Relaxed point defects in CuMg14AlO16 (Pmmm)

Each is one defect in a periodic cell, named by the atoms that it adds and removes. Nearby atoms may have rearranged, and its site needn't be the most stable one. Unless it was free, the lattice is the bulk crystal's, which may come from another functional.

Cu in place of one O atom (Al4Cu5Mg56O63, charge -1), loosely relaxed in r2SCAN:
128
Lattice="8.3523 8.4042 0 8.3523 -8.4042 0 8.3523 0 -8.4683" pbc="T T T"
Mg 16.738 -6.371 -6.456
Mg 16.738 6.36 -6.454
Mg 14.64 -4.203 -6.369
Mg 18.802 -4.189 -6.353
Mg 12.539 -2.087 -6.4
Mg 16.71 -2.082 -6.391
O 18.809 -2.085 -6.354
Mg 20.904 -2.087 -6.406
Mg 14.594 -0.006 -6.422
Mg 18.809 -0.004 -6.393
Mg 22.965 -0.006 -6.376
Mg 12.537 2.079 -6.401
Mg 16.709 2.072 -6.392
O 18.808 2.076 -6.353
Mg 20.903 2.078 -6.406
Mg 14.64 4.192 -6.369
Mg 18.803 4.178 -6.353
O 14.635 -6.311 -6.343
O 12.545 -4.211 -6.297
O 16.721 -4.174 -6.297
O 10.465 -2.133 -6.309
O 14.625 -2.091 -6.347
O 10.464 2.122 -6.308
O 14.623 2.079 -6.348
O 12.544 4.203 -6.296
O 16.721 4.164 -6.297
O 14.635 6.3 -6.342
Mg 10.497 -0.005 -6.23
O 16.711 -0.004 -6.097
O 20.911 -0.004 -6.058
O 8.383 -0.005 -5.95
O 12.568 -0.004 -6.029
O 16.717 -2.003 -4.269
Al 4.214 -0.005 -4.254
Al 16.673 -0.005 -4.29
O 18.843 -0.004 -4.283
O 16.718 1.992 -4.271
Mg 18.805 2.108 -4.255
Mg 10.452 6.289 -4.255
O 12.551 -6.411 -4.249
Mg 8.365 -4.207 -4.239
O 10.457 -4.206 -4.238
Mg 12.548 -4.207 -4.239
O 14.632 -4.206 -4.238
Mg 6.285 -2.114 -4.24
Mg 10.453 -2.116 -4.224
Mg 14.637 -2.115 -4.236
O 8.365 -2.003 -4.206
O 12.55 -2.004 -4.228
O 6.277 -0.004 -4.227
Al 8.321 -0.005 -4.186
O 10.491 -0.003 -4.194
Al 12.567 -0.005 -4.222
O 14.629 -0.004 -4.248
O 8.365 1.992 -4.206
O 12.55 1.994 -4.228
Mg 6.285 2.106 -4.24
Mg 10.453 2.109 -4.223
Mg 14.637 2.106 -4.236
Mg 8.365 4.196 -4.24
O 10.457 4.199 -4.238
Mg 12.548 4.197 -4.239
O 14.632 4.198 -4.238
O 12.55 6.401 -4.248
O 16.734 -0.004 -2.526
O 4.215 -0.005 -2.448
O 8.359 -0.006 -2.379
O 12.559 -0.005 -2.419
O 10.465 -6.281 -2.169
O 8.369 -4.175 -2.182
O 12.545 -4.203 -2.181
Mg 18.848 -0.004 -2.246
O 8.369 4.165 -2.182
O 12.545 4.193 -2.181
O 10.465 6.273 -2.169
Mg 6.288 -4.202 -2.106
Mg 10.45 -4.188 -2.122
Mg 4.186 -2.087 -2.075
O 6.271 -2.089 -2.129
Mg 8.358 -2.082 -2.086
O 10.457 -2.085 -2.124
Mg 12.551 -2.088 -2.071
O 14.635 -2.103 -2.134
Mg 6.241 -0.004 -2.052
Mg 10.457 -0.004 -2.084
Mg 14.612 -0.004 -2.102
Mg 4.186 2.078 -2.075
O 6.272 2.081 -2.129
Mg 8.357 2.072 -2.085
O 10.456 2.077 -2.123
Mg 12.551 2.078 -2.07
O 14.635 2.095 -2.134
Mg 6.287 4.193 -2.107
Mg 10.45 4.18 -2.123
Mg 8.385 -6.369 -2.021
Mg 8.386 6.359 -2.022
Mg 6.269 -6.283 -0.005
Mg 10.493 -6.161 -0.005
O 8.387 -6.017 -0.005
Mg 4.21 -4.22 -0.005
O 6.278 -4.178 -0.004
Mg 8.354 -4.121 -0.005
O 10.465 -4.147 -0.004
O 4.213 -2.272 -0.004
O 12.546 -2.256 -0.004
O 8.355 -2.152 -0.005
Mg 6.24 -2.062 -0.004
Mg 10.461 -2.079 -0.004
Cu 1.475 -0.004 -0.003
Cu 3.722 -0.006 -0.002
O 6.132 -0.005 -0.003
Cu 8.254 -0.004 -0.004
O 10.396 -0.006 -0.004
Cu 12.322 -0.006 -0.005
O 14.245 -0.005 -0.005
Cu 16.096 -0.008 -0.006
Mg 6.24 2.053 -0.004
O 8.356 2.145 -0.004
Mg 10.462 2.067 -0.004
O 12.547 2.246 -0.004
O 4.214 2.262 -0.004
Mg 8.354 4.114 -0.005
O 10.465 4.135 -0.004
Mg 4.208 4.209 -0.004
O 6.277 4.168 -0.004
O 8.385 6.01 -0.003
Mg 10.493 6.15 -0.006
Mg 6.266 6.27 -0.004

Cu in place of one O atom (Al4Cu5Mg56O63, charge -3), loosely relaxed in r2SCAN:
128
Lattice="8.3523 8.4042 0 8.3523 -8.4042 0 8.3523 0 -8.4683" pbc="T T T"
Mg 23 -2.061 -8.467
O 16.705 2.206 -8.461
O 20.864 2.202 -8.461
Mg 16.708 -4.19 -8.442
Mg 20.871 -4.179 -8.449
O 18.787 0.005 -8.449
Cu 12.443 0.216 -8.225
Cu 8.565 0.263 -8.11
Mg 10.532 -0.196 -6.573
Mg 16.522 -6.323 -6.387
Mg 14.589 -4.177 -6.371
Mg 12.55 -2.126 -6.39
Mg 16.675 -2.063 -6.394
Mg 20.896 -2.063 -6.393
Mg 14.612 -0.022 -6.385
Mg 18.781 -0.006 -6.386
Mg 22.941 -0.022 -6.386
Cu 10.398 2.002 -6.404
Mg 12.658 2.102 -6.444
Mg 16.697 2.081 -6.387
O 18.782 2.086 -6.353
Mg 20.867 2.079 -6.385
Mg 14.634 4.235 -6.371
Mg 18.787 4.192 -6.367
Mg 16.69 6.317 -6.392
O 14.543 -6.304 -6.329
O 12.514 -4.217 -6.299
O 16.593 -4.068 -6.319
Mg 18.791 -4.118 -6.317
O 10.448 -2.164 -6.336
O 14.611 -2.094 -6.345
O 18.785 -2.066 -6.35
O 14.655 2.096 -6.34
O 16.71 4.194 -6.302
O 12.624 4.331 -6.316
O 14.606 6.307 -6.347
O 16.702 0.007 -6.068
O 20.851 0.007 -6.067
O 8.146 -0.174 -5.89
O 12.663 -0.186 -5.926
O 18.776 -0.001 -4.26
Mg 8.364 4.169 -4.265
Mg 12.515 4.185 -4.26
O 12.507 -6.394 -4.245
Mg 8.348 -4.187 -4.229
O 10.437 -4.223 -4.245
Mg 12.523 -4.194 -4.227
O 14.605 -4.209 -4.228
Mg 6.271 -2.087 -4.231
O 8.369 -2.075 -4.167
Mg 10.438 -2.135 -4.212
O 12.513 -2.065 -4.17
Mg 14.607 -2.1 -4.226
Mg 18.784 -2.089 -4.223
O 16.695 -1.976 -4.237
Al 4.212 -0.022 -4.229
O 6.116 -0.005 -4.186
Al 8.446 0.022 -4.182
O 10.438 -0.038 -4.155
Al 12.467 0.013 -4.187
O 14.71 -0.006 -4.197
Al 16.656 -0.018 -4.229
O 16.705 2.004 -4.247
Mg 6.239 2.078 -4.203
Mg 14.62 2.088 -4.212
Mg 18.784 2.095 -4.246
O 14.618 4.198 -4.229
O 12.521 6.421 -4.236
O 8.254 1.937 -4.081
O 12.601 1.938 -4.103
Mg 10.439 2.177 -4.134
O 10.441 4.31 -4.125
O 4.148 0 -2.413
O 8.346 -0.047 -2.364
O 12.529 -0.042 -2.367
O 16.712 0 -2.41
O 10.439 -6.306 -2.195
O 8.349 -4.18 -2.196
O 12.524 -4.176 -2.196
Mg 18.785 -0.041 -2.179
O 8.342 4.189 -2.156
O 12.53 4.186 -2.158
O 10.431 6.264 -2.172
Mg 6.262 -4.207 -2.096
Mg 10.434 -4.203 -2.097
Mg 4.154 -2.07 -2.06
O 6.242 -2.094 -2.119
Mg 8.338 -2.108 -2.079
O 10.439 -2.095 -2.102
Mg 12.535 -2.104 -2.076
O 14.628 -2.093 -2.119
Mg 6.22 -0.008 -2.067
Mg 14.653 -0.005 -2.053
Mg 4.189 2.089 -2.133
O 6.271 2.082 -2.131
Mg 8.326 2.074 -2.057
O 10.436 2.077 -2.087
Mg 12.544 2.073 -2.061
O 14.597 2.082 -2.137
Mg 16.686 2.087 -2.12
Mg 6.259 4.201 -2.096
Mg 10.435 4.218 -2.099
Mg 8.36 6.334 -2.061
Mg 10.441 -0.024 -2.033
O 2.155 -0.219 -0.288
O 8.215 -6.093 -0.191
Mg 2.126 1.949 -0.178
O 4.31 2.319 -0.199
Mg 10.436 6.266 -0.067
O 6.227 -4.185 -0.001
O 10.436 -4.16 -0.026
O 4.176 -2.247 -0.001
O 8.34 -2.19 -0.015
O 12.528 -2.187 -0.014
Mg 6.229 -2.077 -0.003
Mg 10.434 -2.079 -0.003
O 6.247 -0.009 -0.005
Cu 8.328 -0.013 -0.012
Cu 12.549 -0.01 -0.005
O 14.624 -0.005 -0.001
Mg 6.273 2.084 -0.037
Mg 10.433 2.073 -0.001
Mg 14.606 2.071 -0.032
O 6.294 4.228 -0.001
Mg 8.342 4.205 -0.011
O 10.435 4.177 -0.003
Mg 12.531 4.192 -0.015
O 8.352 6.178 -0.006

Cu in place of one O atom (Al4Cu5Mg56O63, charge -2, atomic moments summing to 0.6 μB), loosely relaxed in r2SCAN:
128
Lattice="8.3523 8.4042 0 8.3523 -8.4042 0 8.3523 0 -8.4683" pbc="T T T"
O 12.534 -2.248 -8.467
Mg 22.987 -2.072 -8.467
O 14.601 -0.005 -8.465
O 18.79 -0.002 -8.459
O 22.977 -0.006 -8.465
Mg 18.787 2.069 -8.461
O 16.704 2.202 -8.462
O 20.867 2.201 -8.463
Mg 16.706 -4.197 -8.443
Mg 12.519 4.211 -8.444
Cu 12.476 0.113 -8.346
Cu 8.493 0.162 -8.232
Mg 10.494 -0.177 -6.57
Mg 16.526 -6.329 -6.419
Mg 14.59 -4.18 -6.368
Mg 12.545 -2.111 -6.39
Mg 16.678 -2.072 -6.39
Mg 20.896 -2.07 -6.392
Mg 14.623 -0.021 -6.385
Mg 18.785 0.004 -6.388
Mg 22.942 -0.021 -6.385
Cu 10.411 2.049 -6.362
Mg 12.671 2.088 -6.422
Mg 16.707 2.081 -6.385
Mg 20.863 2.081 -6.384
Mg 14.631 4.23 -6.367
Mg 18.787 4.191 -6.366
Mg 16.687 6.314 -6.39
O 14.548 -6.313 -6.337
O 12.516 -4.213 -6.295
O 16.603 -4.097 -6.313
Mg 18.794 -4.079 -6.296
O 10.442 -2.153 -6.342
O 14.608 -2.09 -6.343
O 18.787 -2.05 -6.345
O 14.662 2.089 -6.342
O 18.785 2.088 -6.346
O 16.705 4.195 -6.298
O 12.619 4.311 -6.314
O 14.612 6.313 -6.343
O 16.701 0.004 -6.065
O 20.862 0.004 -6.064
O 8.2 -0.116 -5.969
O 12.633 -0.116 -5.991
O 18.778 0 -4.25
Mg 8.367 4.179 -4.254
Mg 12.507 4.186 -4.254
O 12.515 -6.4 -4.237
Mg 8.348 -4.192 -4.227
O 10.436 -4.213 -4.237
Mg 12.522 -4.199 -4.225
O 14.603 -4.206 -4.225
Mg 6.263 -2.095 -4.228
Mg 10.438 -2.118 -4.222
Mg 14.612 -2.103 -4.225
Mg 18.786 -2.079 -4.21
O 8.359 -2.034 -4.196
O 12.52 -2.033 -4.198
O 16.691 -1.975 -4.235
Al 4.213 -0.014 -4.23
O 6.162 -0.006 -4.204
Al 8.415 0.016 -4.21
O 10.434 -0.024 -4.192
Al 12.492 0.011 -4.21
O 14.68 -0.009 -4.211
Al 16.664 -0.013 -4.229
O 16.701 2 -4.239
Mg 6.243 2.088 -4.208
Mg 14.624 2.093 -4.21
Mg 18.785 2.093 -4.239
O 14.622 4.2 -4.227
O 12.527 6.426 -4.235
O 8.265 1.949 -4.123
O 12.607 1.944 -4.126
Mg 10.446 2.188 -4.098
O 10.435 4.333 -4.1
O 4.163 -0.001 -2.415
O 8.345 -0.032 -2.381
O 12.527 -0.034 -2.381
O 16.703 -0.002 -2.411
O 10.436 -6.315 -2.178
O 8.348 -4.187 -2.184
O 12.525 -4.189 -2.181
Mg 18.787 -0.041 -2.155
O 8.338 4.189 -2.151
O 12.534 4.188 -2.153
Mg 6.26 -4.204 -2.095
Mg 10.434 -4.204 -2.094
Mg 4.163 -2.078 -2.065
O 6.251 -2.091 -2.117
Mg 8.341 -2.098 -2.078
O 10.437 -2.096 -2.112
Mg 12.532 -2.098 -2.075
O 14.621 -2.092 -2.117
Mg 6.237 -0.007 -2.069
Mg 10.44 -0.021 -2.053
Mg 14.639 -0.007 -2.057
Mg 4.186 2.085 -2.104
O 6.263 2.083 -2.122
Mg 8.327 2.075 -2.067
O 10.436 2.078 -2.078
Mg 12.544 2.073 -2.068
O 14.604 2.082 -2.128
Mg 16.684 2.083 -2.1
Mg 6.261 4.203 -2.095
Mg 10.435 4.223 -2.087
Mg 8.354 6.329 -2.064
O 10.433 6.282 -2.148
O 2.146 -0.203 -0.235
Mg 2.097 1.954 -0.159
O 8.222 -6.13 -0.133
O 4.281 2.267 -0.121
Mg 10.438 6.261 -0.054
O 6.234 -4.191 0
O 10.436 -4.177 -0.016
O 8.343 -2.194 -0.01
O 12.527 -2.195 -0.01
Mg 6.241 -2.082 -0.001
Mg 10.436 -2.083 -0.003
Cu 8.337 -0.012 -0.006
Cu 12.544 -0.012 -0.006
Mg 6.277 2.085 -0.026
Mg 14.592 2.076 -0.029
O 6.285 4.215 0
Mg 8.342 4.198 -0.006
O 10.434 4.178 0
Mg 12.53 4.189 -0.009
O 8.344 6.175 -0.002

Cu in place of one Al atom (Al3Cu5Mg56O64, charge -2), relaxed in r2SCAN:
128
Lattice="8.3523 8.4042 0 8.3523 -8.4042 0 8.3523 0 -8.4683" pbc="T T T"
O 16.705 -6.197 -8.458
Mg 10.438 -2.071 -8.456
Mg 22.97 -2.071 -8.457
O 10.473 0 -8.466
O 22.936 0 -8.466
Mg 10.438 2.071 -8.457
Mg 22.971 2.071 -8.457
O 16.704 6.197 -8.459
Cu 8.353 -0.001 -8.409
Mg 14.621 -4.2 -6.367
Mg 18.789 -4.2 -6.367
Mg 12.533 -2.078 -6.39
O 14.623 -2.086 -6.356
Mg 16.702 -2.077 -6.417
O 18.781 -2.086 -6.355
Mg 20.872 -2.077 -6.39
Mg 6.28 -0.001 -6.354
Mg 10.425 -0.001 -6.354
Mg 14.625 -0.001 -6.416
Mg 18.785 0 -6.417
Mg 12.536 2.077 -6.391
O 14.625 2.085 -6.355
Mg 16.704 2.077 -6.417
O 18.782 2.086 -6.356
Mg 20.873 2.077 -6.39
Mg 14.621 4.199 -6.366
Mg 18.79 4.2 -6.366
O 14.606 -6.309 -6.343
O 12.529 -4.202 -6.312
O 16.705 -4.167 -6.328
Mg 8.351 -2.071 -6.336
O 10.45 -2.096 -6.343
Mg 8.353 2.072 -6.338
O 10.452 2.095 -6.343
O 12.529 4.202 -6.311
O 16.705 4.166 -6.329
O 14.604 6.308 -6.344
O 8.352 0 -6.25
O 12.585 0.001 -6.08
O 16.705 0.001 -6.065
O 20.823 0 -6.08
O 12.499 -6.385 -4.237
O 10.456 -4.232 -4.238
Mg 12.527 -4.202 -4.236
O 14.599 -4.171 -4.239
Mg 16.704 -4.155 -4.235
O 8.352 -2.275 -4.239
Mg 6.301 -2.073 -4.238
Mg 10.404 -2.073 -4.238
Mg 14.616 -2.098 -4.237
Mg 18.794 -2.099 -4.236
O 12.559 -2.019 -4.238
O 16.705 -1.984 -4.238
O 6.013 0 -4.238
Cu 8.359 0.006 -4.239
O 10.689 0 -4.238
Al 12.535 0 -4.237
O 14.636 0 -4.237
Al 16.703 0 -4.236
O 18.767 0 -4.238
Al 20.872 0 -4.237
O 12.56 2.02 -4.238
O 16.706 1.984 -4.238
Mg 6.301 2.073 -4.237
Mg 10.405 2.073 -4.236
Mg 14.617 2.098 -4.236
Mg 18.795 2.099 -4.237
O 8.352 2.275 -4.237
O 10.456 4.232 -4.239
Mg 12.528 4.204 -4.236
O 14.598 4.171 -4.238
Mg 16.703 4.155 -4.235
O 12.498 6.386 -4.239
O 4.118 -0.001 -2.394
O 12.586 -0.001 -2.394
O 16.704 -0.001 -2.407
O 12.528 -4.202 -2.162
O 8.352 0 -2.227
O 12.528 4.202 -2.161
Mg 8.349 -6.328 -2.058
O 10.428 -6.318 -2.118
Mg 6.268 -4.204 -2.11
O 8.352 -4.238 -2.142
Mg 10.436 -4.204 -2.11
Mg 4.169 -2.077 -2.087
O 6.253 -2.095 -2.132
Mg 8.353 -2.071 -2.14
O 10.452 -2.095 -2.132
Mg 12.536 -2.078 -2.086
O 14.626 -2.085 -2.118
Mg 2.08 0.001 -2.058
Mg 6.281 0 -2.122
Mg 10.425 0.001 -2.121
Mg 14.625 0.001 -2.058
Mg 4.166 2.077 -2.086
O 6.25 2.096 -2.131
Mg 8.351 2.071 -2.139
O 10.45 2.097 -2.131
Mg 12.533 2.077 -2.086
O 14.623 2.087 -2.118
Mg 6.267 4.206 -2.111
O 8.351 4.238 -2.141
Mg 10.436 4.206 -2.111
Mg 8.352 6.327 -2.059
O 10.431 6.319 -2.117
Cu 8.352 0 -0.068
O 6.263 -4.203 -0.004
Mg 8.351 -4.202 -0.002
O 10.44 -4.203 -0.004
Mg 12.528 -4.202 -0.003
O 4.176 -2.223 -0.005
O 8.352 -2.207 -0.018
O 12.528 -2.223 -0.004
Mg 6.267 -2.072 -0.018
Mg 10.438 -2.072 -0.018
Cu 4.177 0 -0.005
O 6.232 0 -0.008
O 10.472 0 -0.009
Cu 12.528 0 -0.003
Mg 6.266 2.071 -0.018
Mg 10.438 2.071 -0.018
O 4.176 2.223 -0.004
O 8.352 2.208 -0.017
O 12.528 2.223 -0.003
O 6.263 4.202 -0.005
Mg 8.352 4.203 -0.001
O 10.44 4.202 -0.004
Mg 12.528 4.202 -0.003

Mg in place of one O atom (Al4Cu4Mg57O63, charge +2), loosely relaxed in r2SCAN:
128
Lattice="8.3523 8.4042 0 8.3523 -8.4042 0 8.3523 0 -8.4683" pbc="T T T"
O 18.784 -0.003 -8.467
Mg 14.626 2.038 -8.467
Mg 18.916 6.11 -8.434
Cu 16.107 -7.751 -7.581
O 14.665 -6.341 -6.358
Mg 14.631 -4.179 -6.37
Mg 8.384 -2.114 -6.355
Mg 12.565 -2.075 -6.386
Mg 16.718 -2.065 -6.409
O 18.809 -2.096 -6.353
Mg 20.875 -2.116 -6.405
Mg 14.625 0.001 -6.436
Mg 18.792 -0.005 -6.405
Mg 12.556 2.075 -6.395
Mg 16.713 2.072 -6.407
O 18.805 2.089 -6.35
Mg 20.881 2.089 -6.397
Mg 10.489 4.237 -6.365
Mg 14.636 4.193 -6.372
O 14.637 6.318 -6.351
O 12.557 -4.21 -6.315
O 16.732 -4.17 -6.293
O 10.471 -2.12 -6.342
O 14.635 -2.09 -6.344
Mg 22.791 -0.083 -6.258
Mg 10.495 -0.003 -6.262
O 10.456 2.115 -6.317
O 14.633 2.092 -6.344
O 12.553 4.198 -6.312
O 16.725 4.214 -6.316
Mg 18.816 4.173 -6.349
Mg 8.454 2.281 -6.183
O 12.555 0.001 -6.072
O 16.718 -0.003 -6.063
O 20.861 -0.009 -6.061
O 8.46 -0.067 -6.005
Mg 10.465 -6.283 -4.278
Mg 14.627 -2.103 -4.253
O 18.814 -0.002 -4.282
Mg 10.469 6.292 -4.272
O 12.561 -6.429 -4.246
Mg 8.372 -4.191 -4.241
O 10.463 -4.205 -4.243
Mg 12.555 -4.202 -4.238
O 14.644 -4.208 -4.24
Mg 6.29 -2.125 -4.21
Mg 10.471 -2.115 -4.22
O 8.375 -2 -4.218
O 12.557 -1.987 -4.238
O 16.726 -1.986 -4.229
Al 4.223 -0.002 -4.238
O 6.276 -0.009 -4.237
Al 8.38 -0.025 -4.192
O 10.473 -0.003 -4.207
Al 12.553 -0.005 -4.23
O 14.673 -0.003 -4.211
Al 16.69 -0.002 -4.244
O 8.38 1.986 -4.207
O 12.557 1.982 -4.235
O 16.726 1.966 -4.224
Mg 6.285 2.103 -4.21
Mg 10.489 2.105 -4.192
Mg 14.636 2.103 -4.249
Mg 8.369 4.234 -4.214
O 10.458 4.205 -4.234
Mg 12.556 4.198 -4.239
O 14.639 4.2 -4.239
O 12.553 6.421 -4.239
O 4.229 0 -2.402
O 8.367 -0.005 -2.393
O 12.556 -0.004 -2.405
O 16.784 -0.021 -2.34
Mg 18.96 0.04 -2.35
O 10.471 -6.307 -2.171
O 8.376 -4.203 -2.173
O 12.554 -4.207 -2.166
O 8.375 4.19 -2.165
O 12.548 4.204 -2.164
Mg 8.353 6.205 -2.188
Mg 8.378 -6.269 -2.147
Mg 6.286 -4.184 -2.12
Mg 10.47 -4.186 -2.121
Mg 4.211 -2.088 -2.081
O 6.284 -2.094 -2.126
Mg 8.373 -2.084 -2.062
O 10.466 -2.093 -2.127
Mg 12.551 -2.088 -2.081
O 14.653 -2.097 -2.134
Mg 10.459 -0.008 -2.06
Mg 14.607 -0.004 -2.101
Mg 4.213 2.094 -2.076
O 6.283 2.091 -2.125
Mg 8.368 2.072 -2.058
O 10.461 2.085 -2.122
Mg 12.534 2.077 -2.097
O 14.637 2.092 -2.133
Mg 6.274 4.186 -2.099
Mg 10.47 4.174 -2.119
O 10.446 6.326 -2.136
Mg 6.278 -0.003 -2.027
Mg 9.029 8.074 -0.51
O 8.432 -6.222 -0.089
O 14.587 -0.017 -0.065
Mg 14.526 2.166 -0.08
Mg 10.491 -6.202 -0.003
Mg 4.211 -4.205 -0.005
O 6.285 -4.21 -0.005
Mg 8.368 -4.187 -0.021
O 10.463 -4.191 -0.004
O 4.206 -2.173 -0.003
O 8.37 -2.217 -0.002
O 12.55 -2.201 -0.005
Mg 10.451 -2.074 -0.01
Mg 14.621 -2.081 -0.014
Mg 6.278 -2.04 -0.002
Cu 3.365 -0.019 -0.043
O 6.271 -0.002 0
Cu 8.334 0 0
Cu 12.5 -0.014 -0.019
Mg 10.445 2.064 -0.002
O 4.187 2.154 -0.002
O 8.368 2.217 0
O 12.533 2.2 -0.008
Mg 4.212 4.198 -0.008
O 6.294 4.219 -0.003
Mg 8.365 4.198 -0.002
O 10.467 4.162 -0.006
O 8.442 6.277 -0.042

Mg in place of one O atom (Al4Cu4Mg57O63, charge -2), loosely relaxed in r2SCAN:
128
Lattice="8.3523 8.4042 0 8.3523 -8.4042 0 8.3523 0 -8.4683" pbc="T T T"
O 16.718 -6.19 -8.456
Mg 10.441 2.086 -8.465
Mg 22.976 2.083 -8.465
O 12.516 2.218 -8.458
O 16.694 2.216 -8.464
O 20.893 2.213 -8.461
Cu 8.353 -0.012 -8.37
Cu 12.532 -0.013 -8.376
O 18.793 0.01 -8.367
Mg 18.794 2.131 -8.438
Mg 10.46 -0.084 -6.599
O 10.442 -2.232 -6.488
O 14.577 -6.295 -6.355
Mg 14.617 -4.203 -6.377
Mg 18.792 -4.198 -6.379
Mg 8.34 -2.066 -6.356
Mg 12.545 -2.07 -6.351
O 14.665 -2.106 -6.361
Mg 16.718 -2.089 -6.414
Mg 20.868 -2.088 -6.416
Mg 14.709 0.004 -6.449
Mg 18.793 0.001 -6.375
Mg 22.884 0.002 -6.445
Mg 12.552 2.08 -6.357
O 14.662 2.114 -6.358
Mg 16.707 2.09 -6.409
Mg 20.882 2.087 -6.407
Mg 14.618 4.205 -6.38
Mg 18.793 4.162 -6.42
O 14.569 6.299 -6.363
O 12.533 -4.233 -6.317
O 16.717 -4.186 -6.32
O 18.793 -2.089 -6.348
Mg 8.335 2.069 -6.347
O 10.443 2.074 -6.333
O 18.794 2.085 -6.346
O 12.517 4.22 -6.321
O 16.701 4.175 -6.318
O 8.133 0.023 -6.168
O 12.759 0.03 -6.183
O 16.733 0.002 -6.058
O 20.854 0 -6.058
Mg 10.437 -2.359 -4.357
Al 12.763 0.065 -4.251
O 12.514 -6.42 -4.233
Mg 14.573 -6.256 -4.235
O 10.439 -4.296 -4.242
Mg 12.56 -4.236 -4.239
O 14.617 -4.202 -4.237
Mg 16.674 -4.179 -4.235
O 8.216 -2.207 -4.233
O 12.652 -2.213 -4.236
Mg 14.645 -2.142 -4.24
Mg 18.792 -2.096 -4.236
O 16.715 -1.987 -4.239
Al 4.178 -0.002 -4.236
O 6.196 0.001 -4.236
Al 8.117 0.018 -4.232
Mg 10.444 -0.049 -4.199
O 14.682 0.01 -4.238
Al 16.702 -0.001 -4.236
O 18.792 -0.003 -4.235
O 16.721 1.987 -4.234
Mg 18.793 2.084 -4.235
O 8.212 2.189 -4.241
O 12.683 2.187 -4.245
Mg 14.671 2.155 -4.236
Mg 12.561 4.225 -4.236
O 14.617 4.203 -4.237
Mg 16.673 4.172 -4.239
O 10.442 4.268 -4.231
Mg 14.579 6.257 -4.239
O 12.516 6.414 -4.239
Mg 10.444 2.306 -4.137
O 4.147 -0.002 -2.413
O 16.731 -0.001 -2.414
O 8.122 -0.012 -2.295
O 12.745 -0.005 -2.307
O 8.367 -4.218 -2.152
O 12.513 -4.217 -2.154
O 10.441 -2.053 -2.156
O 8.345 4.23 -2.159
O 12.535 4.227 -2.159
Mg 8.368 -6.316 -2.056
O 10.441 -6.319 -2.122
Mg 6.268 -4.198 -2.095
Mg 10.44 -4.206 -2.095
Mg 4.176 -2.09 -2.065
O 6.224 -2.109 -2.118
Mg 8.334 -2.065 -2.134
Mg 12.545 -2.059 -2.143
O 14.655 -2.104 -2.121
Mg 2.088 -0.003 -2.089
Mg 4.162 2.09 -2.058
O 6.213 2.111 -2.112
Mg 8.334 2.078 -2.113
Mg 12.547 2.079 -2.107
O 14.668 2.11 -2.111
Mg 6.259 4.207 -2.098
Mg 10.44 4.238 -2.059
Mg 8.351 6.317 -2.068
O 10.441 6.317 -2.127
Mg 6.172 0 -2.026
Mg 14.701 0.002 -2.03
O 10.442 2.23 -1.983
Mg 10.433 0.112 -1.837
O 2.09 -0.007 -0.088
Cu 8.349 0.014 -0.098
Cu 12.534 0.014 -0.097
Mg 4.186 -4.2 0
O 6.275 -4.201 -0.002
Mg 8.352 -4.2 -0.003
O 10.441 -4.198 -0.005
Mg 12.529 -4.196 -0.008
O 4.187 -2.212 -0.009
O 8.366 -2.211 -0.019
O 12.514 -2.207 -0.022
Mg 6.269 -2.081 -0.006
Mg 10.44 -2.082 -0.009
Mg 14.611 -2.079 -0.009
O 6.265 0.002 -0.004
O 14.618 0.002 -0.003
Mg 6.26 2.085 0
O 6.254 4.206 -0.005
Mg 8.343 4.206 -0.004
O 10.441 4.204 -0.004
O 8.34 6.194 -0.013
Mg 10.44 6.28 -0.029
